Relaxed crystal structures

ZrNi2P2 (P-3m1), relaxed in r2SCAN:
{"group": "P-3m1", "cell": {"a": 3.69, "c": 6.065}, "sites": [["Zr", "1a", 0, 0, 0], ["Ni", "2d", "1/3", "2/3", 0.6349], ["P", "2d", "1/3", "2/3", 0.2666]]}

ZrPt2P2 (P-3m1), relaxed in r2SCAN:
{"group": "P-3m1", "cell": {"a": 3.878, "c": 6.36}, "sites": [["Zr", "1a", 0, 0, 0], ["Pt", "2d", "1/3", "2/3", 0.6407], ["P", "2d", "1/3", "2/3", 0.2431]]}

Zr3Pt2P4 (P-3m1), relaxed in r2SCAN:
{"group": "P-3m1", "cell": {"a": 3.803, "c": 12.812}, "sites": [["Zr", "1a", 0, 0, 0], ["Zr", "2c", 0, 0, 0.2519], ["P", "2d", "1/3", "2/3", 0.876], ["P", "2d", "1/3", "2/3", 0.3675], ["Pt", "2d", "1/3", "2/3", 0.57]]}

Zr2Cu3P4 (Pm), relaxed in r2SCAN:
{"group": "Pm", "cell": {"a": 6.523, "b": 3.778, "c": 6.072, "beta": 89.95}, "sites": [["Zr", "1a", 0, 0, 0], ["Zr", "1b", 0.4919, 0.5, 0.0058], ["P", "1a", 0.3207, 0, 0.2559], ["P", "1b", 0.8381, 0.5, 0.2562], ["P", "1a", 0.6615, 0, 0.7486], ["P", "1b", 0.1647, 0.5, 0.7416], ["Cu", "1a", 0.3275, 0, 0.6348], ["Cu", "1b", 0.8319, 0.5, 0.6402], ["Cu", "1a", 0.6598, 0, 0.3565]]}

Zr2SiP3 (P-4m2), relaxed in LDA:
{"group": "P-4m2", "cell": {"a": 3.473, "c": 7.981}, "sites": [["Si", "1a", 0, 0, 0], ["P", "1b", 0.5, 0.5, 0], ["Zr", "2g", 0, 0.5, 0.2673], ["P", "2g", 0, 0.5, 0.6091]]}

ZrAsP (Pnma), relaxed in LDA:
{"group": "Pnma", "cell": {"a": 6.547, "b": 3.551, "c": 8.763}, "sites": [["Zr", "4c", 0.2322, 0.25, 0.3358], ["As", "4c", 0.0871, 0.25, 0.6401], ["P", "4c", 0.1094, 0.25, 0.0387]]}

ZrAsP (P4/nmm), relaxed in LDA:
{"group": "P4/nmm", "origin": 1, "cell": {"a": 3.574, "c": 7.966}, "sites": [["P", "2a", 0, 0, 0], ["Zr", "2c", 0, 0.5, 0.2551], ["As", "2c", 0, 0.5, 0.6147]]}

Zr2AsP3 (P4/nmm), relaxed in r2SCAN:
{"group": "P4/nmm", "origin": 1, "cell": {"a": 3.605, "c": 16.054}, "sites": [["P", "4f", 0, 0, 0.2534], ["Zr", "2c", 0, 0.5, 0.1238], ["As", "2c", 0, 0.5, 0.9412], ["Zr", "2c", 0, 0.5, 0.6147], ["P", "2c", 0, 0.5, 0.4416]]}

Zr2P3Te (P4mm), relaxed in r2SCAN:
{"group": "P4mm", "cell": {"a": 3.637, "c": 8.79}, "sites": [["P", "2c", 0.5, 0, 0], ["Zr", "1a", 0, 0, 0.2262], ["Te", "1b", 0.5, 0.5, 0.3874], ["Zr", "1b", 0.5, 0.5, 0.7629], ["P", "1a", 0, 0, 0.6643]]}

ZrAsP (P4/nmm), relaxed in LDA:
{"group": "P4/nmm", "origin": 1, "cell": {"a": 3.636, "c": 7.9}, "sites": [["As", "2a", 0, 0, 0], ["Zr", "2c", 0, 0.5, 0.2776], ["P", "2c", 0, 0.5, 0.6181]]}

Zr2Pd2P3 (R-3m), relaxed in r2SCAN:
{"group": "R-3m", "cell": {"a": 3.862, "c": 28.062}, "sites": [["P", "3a", 0, 0, 0], ["Zr", "6c", 0, 0, 0.3893], ["P", "6c", 0, 0, 0.226], ["Pd", "6c", 0, 0, 0.1347]]}
